Relaxed structures from a DFT study of Al(CH3CH(CH2)CH3)2F adsorbed on Al-terminated γ-TiAl(110)

They can include metastable forms and reference structures, such as a clean host or a free molecule. Learned potentials proposed many of the starting structures, and made any amorphous part.

A slab (Al65C8FH18Ti48), relaxed in rev-vdW-DF2 with the first 64 atoms held:
140
Lattice="13.8647 0 0 -4.3372 13.1689 0 0 0 27.5" pbc="T T F"
Al 5.795 0.823 6
Al 12.727 0.823 6
Al 3.519 2.469 6
Al 10.452 2.469 6
Al 1.244 4.115 6
Al 8.177 4.115 6
Al -1.031 5.761 6
Al 5.901 5.761 6
Al 3.626 7.407 6
Al 10.559 7.407 6
Al 1.351 9.054 6
Al 8.283 9.054 6
Al -0.924 10.7 6
Al 6.008 10.7 6
Al -3.2 12.346 6
Al 3.733 12.346 6
Ti 3.466 0 7.404
Ti 10.399 0 7.404
Ti 1.191 1.646 7.404
Ti 8.123 1.646 7.404
Ti -1.084 3.292 7.404
Ti 5.848 3.292 7.404
Ti 3.573 4.938 7.404
Ti 10.505 4.938 7.404
Ti 1.298 6.584 7.404
Ti 8.23 6.584 7.404
Ti -0.978 8.23 7.404
Ti 5.955 8.23 7.404
Ti -3.253 9.877 7.404
Ti 3.679 9.877 7.404
Ti 1.404 11.523 7.404
Ti 8.337 11.523 7.404
Al 5.795 0.823 8.808
Al 12.727 0.823 8.808
Al 3.519 2.469 8.808
Al 10.452 2.469 8.808
Al 1.244 4.115 8.808
Al 8.177 4.115 8.808
Al -1.031 5.761 8.808
Al 5.901 5.761 8.808
Al 3.626 7.407 8.808
Al 10.559 7.407 8.808
Al 1.351 9.054 8.808
Al 8.283 9.054 8.808
Al -0.924 10.7 8.808
Al 6.008 10.7 8.808
Al -3.2 12.346 8.808
Al 3.733 12.346 8.808
Ti 3.466 0 10.212
Ti 10.399 0 10.212
Ti 1.191 1.646 10.212
Ti 8.123 1.646 10.212
Ti -1.084 3.292 10.212
Ti 5.848 3.292 10.212
Ti 3.573 4.938 10.212
Ti 10.505 4.938 10.212
Ti 1.298 6.584 10.212
Ti 8.23 6.584 10.212
Ti -0.978 8.23 10.212
Ti 5.955 8.23 10.212
Ti -3.253 9.877 10.212
Ti 3.679 9.877 10.212
Ti 1.404 11.523 10.212
Ti 8.337 11.523 10.212
Al 5.787 0.828 11.631
Al 12.725 0.818 11.622
Al 3.511 2.467 11.64
Al 10.447 2.471 11.627
Al 1.246 4.105 11.637
Al 8.171 4.122 11.632
Al -1.028 5.754 11.629
Al 5.903 5.771 11.64
Al 3.635 7.409 11.635
Al 10.563 7.409 11.626
Al 1.358 9.052 11.624
Al 8.296 9.059 11.639
Al -0.929 10.695 11.627
Al 6.009 10.704 11.621
Al -3.2 12.332 11.633
Al 3.727 12.352 11.624
Ti 10.389 0.004 13.028
Ti 8.109 1.657 13.045
Ti 12.778 3.281 13.043
Ti 10.5 4.932 13.046
Ti 1.307 6.579 13.049
Ti -0.963 8.218 13.027
Ti 3.684 9.887 13.036
Ti 1.404 11.532 13.041
Ti 8.344 11.521 13.035
Ti 1.169 1.599 13.077
Ti 5.835 3.303 13.061
Ti 3.578 4.941 13.065
Ti 8.238 6.608 13.064
Ti 5.989 8.269 13.076
Ti -3.244 9.87 13.099
Ti -0.89 13.164 13.055
Al 12.696 0.815 14.345
Al 10.575 7.389 14.336
Al 1.367 9.059 14.343
Al -0.893 10.702 14.333
Al 5.991 10.729 14.345
Al 5.78 0.826 14.366
Al 3.502 2.457 14.38
Al 10.442 2.466 14.358
Al 1.241 4.099 14.368
Al 8.172 4.126 14.368
Al -1.028 5.75 14.356
Al 5.91 5.784 14.378
Al 3.638 7.42 14.365
Al 3.725 12.357 14.354
Al 8.248 9.044 14.511
Al -3.21 12.326 14.514
Al 10.442 10.114 16.033
F 8.659 9.551 16.255
H -0.734 8.405 16.371
H -2.912 12.972 16.475
H 8.319 12.404 16.815
C -3.406 12.052 16.876
H -0.093 1.46 17.151
H 10.764 7.863 17.152
H -0.534 10.743 17.225
C -2.604 8.839 17.338
C -1.089 8.624 17.401
H -2.658 11.774 17.647
C 9.142 12.494 17.554
H -1.204 6.498 17.89
H 0.734 9.717 17.924
C -0.355 9.876 17.886
C 13.552 0.79 18
H 0.375 7.239 18.262
C -0.714 7.413 18.262
H -2.972 9.15 18.339
H 12.603 1.119 18.453
H 8.676 10.542 18.455
H 0.487 0.926 18.747
C 8.792 11.595 18.745
H -0.692 10.159 18.898
H 7.848 11.919 19.208
H -1.035 7.561 19.306
H 9.581 11.655 19.513

A slab (Al65C8FH18Ti48), relaxed in rev-vdW-DF2 with the first 64 atoms held:
140
Lattice="13.8647 0 0 -4.3372 13.1689 0 0 0 27.5" pbc="T T F"
Al 5.795 0.823 6
Al 12.727 0.823 6
Al 3.519 2.469 6
Al 10.452 2.469 6
Al 1.244 4.115 6
Al 8.177 4.115 6
Al -1.031 5.761 6
Al 5.901 5.761 6
Al 3.626 7.407 6
Al 10.559 7.407 6
Al 1.351 9.054 6
Al 8.283 9.054 6
Al -0.924 10.7 6
Al 6.008 10.7 6
Al -3.2 12.346 6
Al 3.733 12.346 6
Ti 3.466 0 7.404
Ti 10.399 0 7.404
Ti 1.191 1.646 7.404
Ti 8.123 1.646 7.404
Ti -1.084 3.292 7.404
Ti 5.848 3.292 7.404
Ti 3.573 4.938 7.404
Ti 10.505 4.938 7.404
Ti 1.298 6.584 7.404
Ti 8.23 6.584 7.404
Ti -0.978 8.23 7.404
Ti 5.955 8.23 7.404
Ti -3.253 9.877 7.404
Ti 3.679 9.877 7.404
Ti 1.404 11.523 7.404
Ti 8.337 11.523 7.404
Al 5.795 0.823 8.808
Al 12.727 0.823 8.808
Al 3.519 2.469 8.808
Al 10.452 2.469 8.808
Al 1.244 4.115 8.808
Al 8.177 4.115 8.808
Al -1.031 5.761 8.808
Al 5.901 5.761 8.808
Al 3.626 7.407 8.808
Al 10.559 7.407 8.808
Al 1.351 9.054 8.808
Al 8.283 9.054 8.808
Al -0.924 10.7 8.808
Al 6.008 10.7 8.808
Al -3.2 12.346 8.808
Al 3.733 12.346 8.808
Ti 3.466 0 10.212
Ti 10.399 0 10.212
Ti 1.191 1.646 10.212
Ti 8.123 1.646 10.212
Ti -1.084 3.292 10.212
Ti 5.848 3.292 10.212
Ti 3.573 4.938 10.212
Ti 10.505 4.938 10.212
Ti 1.298 6.584 10.212
Ti 8.23 6.584 10.212
Ti -0.978 8.23 10.212
Ti 5.955 8.23 10.212
Ti -3.253 9.877 10.212
Ti 3.679 9.877 10.212
Ti 1.404 11.523 10.212
Ti 8.337 11.523 10.212
Al 5.799 0.825 11.626
Al 12.736 0.825 11.635
Al 3.532 2.475 11.639
Al 10.459 2.468 11.624
Al 1.244 4.12 11.621
Al 8.172 4.111 11.627
Al 5.901 5.747 11.633
Al -1.037 5.767 11.624
Al 3.624 7.403 11.621
Al 10.55 7.413 11.631
Al 1.345 9.056 11.627
Al 8.274 9.052 11.64
Al -0.93 10.707 11.632
Al 6.01 10.69 11.637
Al 3.735 12.338 11.629
Al -3.198 12.356 11.64
Ti 8.137 1.635 13.026
Ti -1.08 3.302 13.035
Ti 3.579 4.936 13.035
Ti 10.504 4.948 13.041
Ti 1.287 6.588 13.027
Ti -0.992 8.242 13.045
Ti 3.677 9.867 13.043
Ti 1.399 11.517 13.046
Ti 6.071 13.164 13.049
Ti 3.474 0.024 13.064
Ti 1.225 1.684 13.075
Ti 5.856 3.287 13.099
Ti 8.21 6.58 13.055
Ti 5.932 8.184 13.077
Ti 10.599 9.887 13.061
Ti 8.341 11.525 13.065
Al 5.811 0.806 14.336
Al 10.467 2.475 14.344
Al 1.227 4.145 14.345
Al 8.206 4.119 14.334
Al 3.594 7.401 14.343
Al 12.738 0.836 14.365
Al -1.039 5.772 14.354
Al 10.543 7.411 14.367
Al 8.265 9.042 14.38
Al 1.34 9.051 14.358
Al -0.929 10.711 14.368
Al 6.004 10.684 14.367
Al 3.735 12.336 14.357
Al -3.192 12.368 14.378
Al 3.483 2.459 14.511
Al 5.89 5.744 14.514
Al 5.673 3.535 16.034
F 3.892 2.964 16.255
H 8.373 1.844 16.381
H 6.177 6.392 16.48
H 3.537 5.824 16.791
C 5.677 5.474 16.877
H 4.65 8.051 17.132
H 6.011 1.287 17.156
H 8.55 4.19 17.217
C 6.498 2.268 17.342
C 8.014 2.067 17.409
C 4.352 5.917 17.539
H 6.414 5.194 17.658
H 9.826 3.182 17.926
C 8.735 3.33 17.885
H 3.582 13.113 17.913
C 4.419 7.384 17.98
H 9.49 0.703 18.281
C 8.4 0.866 18.279
H 6.124 2.577 18.342
H 3.878 3.969 18.442
H 3.463 7.714 18.418
C 3.988 5.023 18.729
H 5.208 7.523 18.737
H 8.395 3.617 18.894
H 3.037 5.348 19.178
H 8.076 1.019 19.322
H 4.766 5.088 19.507

A slab (Al65C8FH18Ti48), relaxed in rev-vdW-DF2 with the first 64 atoms held:
140
Lattice="13.8647 0 0 -4.3372 13.1689 0 0 0 27.5" pbc="T T F"
Al 5.795 0.823 6
Al 12.727 0.823 6
Al 3.519 2.469 6
Al 10.452 2.469 6
Al 1.244 4.115 6
Al 8.177 4.115 6
Al -1.031 5.761 6
Al 5.901 5.761 6
Al 3.626 7.407 6
Al 10.559 7.407 6
Al 1.351 9.054 6
Al 8.283 9.054 6
Al -0.924 10.7 6
Al 6.008 10.7 6
Al -3.2 12.346 6
Al 3.733 12.346 6
Ti 3.466 0 7.404
Ti 10.399 0 7.404
Ti 1.191 1.646 7.404
Ti 8.123 1.646 7.404
Ti -1.084 3.292 7.404
Ti 5.848 3.292 7.404
Ti 3.573 4.938 7.404
Ti 10.505 4.938 7.404
Ti 1.298 6.584 7.404
Ti 8.23 6.584 7.404
Ti -0.978 8.23 7.404
Ti 5.955 8.23 7.404
Ti -3.253 9.877 7.404
Ti 3.679 9.877 7.404
Ti 1.404 11.523 7.404
Ti 8.337 11.523 7.404
Al 5.795 0.823 8.808
Al 12.727 0.823 8.808
Al 3.519 2.469 8.808
Al 10.452 2.469 8.808
Al 1.244 4.115 8.808
Al 8.177 4.115 8.808
Al -1.031 5.761 8.808
Al 5.901 5.761 8.808
Al 3.626 7.407 8.808
Al 10.559 7.407 8.808
Al 1.351 9.054 8.808
Al 8.283 9.054 8.808
Al -0.924 10.7 8.808
Al 6.008 10.7 8.808
Al -3.2 12.346 8.808
Al 3.733 12.346 8.808
Ti 3.466 0 10.212
Ti 10.399 0 10.212
Ti 1.191 1.646 10.212
Ti 8.123 1.646 10.212
Ti -1.084 3.292 10.212
Ti 5.848 3.292 10.212
Ti 3.573 4.938 10.212
Ti 10.505 4.938 10.212
Ti 1.298 6.584 10.212
Ti 8.23 6.584 10.212
Ti -0.978 8.23 10.212
Ti 5.955 8.23 10.212
Ti -3.253 9.877 10.212
Ti 3.679 9.877 10.212
Ti 1.404 11.523 10.212
Ti 8.337 11.523 10.212
Al 5.798 0.822 11.627
Al 12.734 0.824 11.64
Al 3.519 2.475 11.622
Al 10.459 2.463 11.632
Al 1.245 4.131 11.632
Al 8.183 4.109 11.625
Al -1.023 5.765 11.632
Al 5.902 5.758 11.62
Al 3.614 7.404 11.638
Al 10.553 7.407 11.625
Al 1.347 9.052 11.625
Al 8.275 9.051 11.634
Al -0.928 10.708 11.628
Al 6.005 10.69 11.639
Al 3.736 12.339 11.632
Al -3.202 12.355 11.637
Ti 3.467 0.016 13.045
Ti 8.135 1.635 13.046
Ti 5.855 3.289 13.027
Ti 3.573 4.949 13.033
Ti 10.507 4.928 13.044
Ti 8.227 6.573 13.035
Ti -0.99 8.242 13.03
Ti 10.601 9.88 13.047
Ti 1.405 11.528 13.046
Ti 1.208 1.687 13.076
Ti -1.068 3.295 13.056
Ti 1.296 6.596 13.112
Ti 5.923 8.195 13.072
Ti 3.668 9.854 13.063
Ti 8.328 11.517 13.064
Ti 6.069 13.155 13.061
Al 3.542 2.485 14.349
Al 5.92 5.735 14.344
Al -1.055 5.759 14.347
Al 10.542 7.4 14.344
Al 1.332 9.074 14.342
Al -0.93 10.716 14.349
Al 5.802 0.829 14.359
Al 12.739 0.828 14.377
Al 10.463 2.463 14.368
Al 1.258 4.142 14.448
Al 8.182 4.104 14.356
Al 8.272 9.039 14.364
Al 5.996 10.675 14.379
Al 3.732 12.334 14.368
Al -3.2 12.358 14.366
Al 3.665 7.423 14.519
Al 1.486 6.402 16.163
F 3.272 6.989 16.284
H -1.204 8.242 16.256
H 1.223 3.641 16.579
H 1.169 8.822 16.947
H 3.647 2.968 17.048
C 1.352 4.599 17.141
H 4.183 4.666 17.062
H -1.471 6.015 17.316
C 0.665 7.877 17.253
C -0.846 8.121 17.301
H 0.353 4.724 17.605
H -0.682 10.281 17.586
C 3.742 3.869 17.681
C -1.605 6.938 17.906
H 11.177 7.138 17.954
C -1.195 9.417 18.04
H -2.279 9.615 18.019
C 2.388 4.287 18.252
H 1.036 7.707 18.285
H 4.454 3.626 18.486
H 1.996 3.425 18.827
H 3.02 6.319 18.76
H -1.256 6.729 18.931
H -0.878 9.363 19.095
C 2.554 5.444 19.24
H 1.586 5.758 19.659
H 3.201 5.143 20.078

A slab (Al65C8FH18Ti48), relaxed in rev-vdW-DF2 with the first 64 atoms held:
140
Lattice="13.8647 0 0 -4.3372 13.1689 0 0 0 27.5" pbc="T T F"
Al 5.795 0.823 6
Al 12.727 0.823 6
Al 3.519 2.469 6
Al 10.452 2.469 6
Al 1.244 4.115 6
Al 8.177 4.115 6
Al -1.031 5.761 6
Al 5.901 5.761 6
Al 3.626 7.407 6
Al 10.559 7.407 6
Al 1.351 9.054 6
Al 8.283 9.054 6
Al -0.924 10.7 6
Al 6.008 10.7 6
Al -3.2 12.346 6
Al 3.733 12.346 6
Ti 3.466 0 7.404
Ti 10.399 0 7.404
Ti 1.191 1.646 7.404
Ti 8.123 1.646 7.404
Ti -1.084 3.292 7.404
Ti 5.848 3.292 7.404
Ti 3.573 4.938 7.404
Ti 10.505 4.938 7.404
Ti 1.298 6.584 7.404
Ti 8.23 6.584 7.404
Ti -0.978 8.23 7.404
Ti 5.955 8.23 7.404
Ti -3.253 9.877 7.404
Ti 3.679 9.877 7.404
Ti 1.404 11.523 7.404
Ti 8.337 11.523 7.404
Al 5.795 0.823 8.808
Al 12.727 0.823 8.808
Al 3.519 2.469 8.808
Al 10.452 2.469 8.808
Al 1.244 4.115 8.808
Al 8.177 4.115 8.808
Al -1.031 5.761 8.808
Al 5.901 5.761 8.808
Al 3.626 7.407 8.808
Al 10.559 7.407 8.808
Al 1.351 9.054 8.808
Al 8.283 9.054 8.808
Al -0.924 10.7 8.808
Al 6.008 10.7 8.808
Al -3.2 12.346 8.808
Al 3.733 12.346 8.808
Ti 3.466 0 10.212
Ti 10.399 0 10.212
Ti 1.191 1.646 10.212
Ti 8.123 1.646 10.212
Ti -1.084 3.292 10.212
Ti 5.848 3.292 10.212
Ti 3.573 4.938 10.212
Ti 10.505 4.938 10.212
Ti 1.298 6.584 10.212
Ti 8.23 6.584 10.212
Ti -0.978 8.23 10.212
Ti 5.955 8.23 10.212
Ti -3.253 9.877 10.212
Ti 3.679 9.877 10.212
Ti 1.404 11.523 10.212
Ti 8.337 11.523 10.212
Al 5.8 0.818 11.631
Al 12.734 0.838 11.639
Al 3.527 2.463 11.615
Al 10.47 2.477 11.631
Al 1.242 4.111 11.636
Al 8.185 4.115 11.627
Al -1.034 5.755 11.634
Al 5.899 5.761 11.627
Al 3.62 7.402 11.631
Al 10.55 7.411 11.624
Al 1.345 9.049 11.633
Al 8.275 9.056 11.63
Al -0.925 10.697 11.63
Al 6.003 10.697 11.634
Al 3.732 12.341 11.634
Al -3.203 12.353 11.631
Ti 8.143 1.649 13.048
Ti 5.868 3.297 13.03
Ti 3.568 4.922 13.045
Ti 10.513 4.944 13.045
Ti 1.285 6.572 13.042
Ti 8.219 6.58 13.041
Ti 10.604 9.89 13.036
Ti -0.873 13.158 13.043
Ti 1.205 1.658 13.056
Ti -1.033 3.338 13.137
Ti -0.997 8.216 13.054
Ti 5.938 8.222 13.054
Ti 3.665 9.861 13.061
Ti 1.402 11.51 13.058
Ti 8.33 11.532 13.053
Ti 6.061 13.164 13.052
Al 3.564 2.453 14.32
Al 10.469 2.475 14.35
Al 10.528 7.433 14.342
Al 5.807 0.821 14.357
Al 12.729 0.817 14.354
Al 8.184 4.114 14.358
Al 5.892 5.75 14.361
Al 3.605 7.378 14.371
Al 1.33 9.026 14.374
Al 8.271 9.057 14.358
Al -0.933 10.692 14.361
Al 6 10.697 14.371
Al -3.201 12.349 14.363
Al 3.736 12.345 14.372
Al -1.045 5.859 14.486
Al 1.353 4.139 14.555
Al -0.757 3.525 15.95
F -1.185 5.339 16.275
H 10.392 2.143 16.54
H 3.22 3.077 16.567
C 1.336 4.122 16.749
H 1.728 5.156 16.653
H 1.431 1.334 16.819
C 2.423 3.208 17.339
H 10.438 4.547 17.262
H 12.746 1.463 17.42
C 12.327 2.486 17.467
H 0.573 4.264 17.543
C 10.798 2.404 17.556
C 1.9 1.818 17.691
H 2.717 1.166 18.035
H 9.068 3.664 17.982
C 10.167 3.737 17.957
H 10.726 0.298 18.123
H 3.546 4.839 18.263
H 12.712 2.916 18.413
H 9.23 1.198 18.49
C 10.329 1.266 18.466
H 1.151 1.875 18.497
C 3.113 3.866 18.539
H 3.921 3.229 18.93
H 10.509 4.032 18.963
H 2.39 4.036 19.353
H 10.684 1.432 19.497
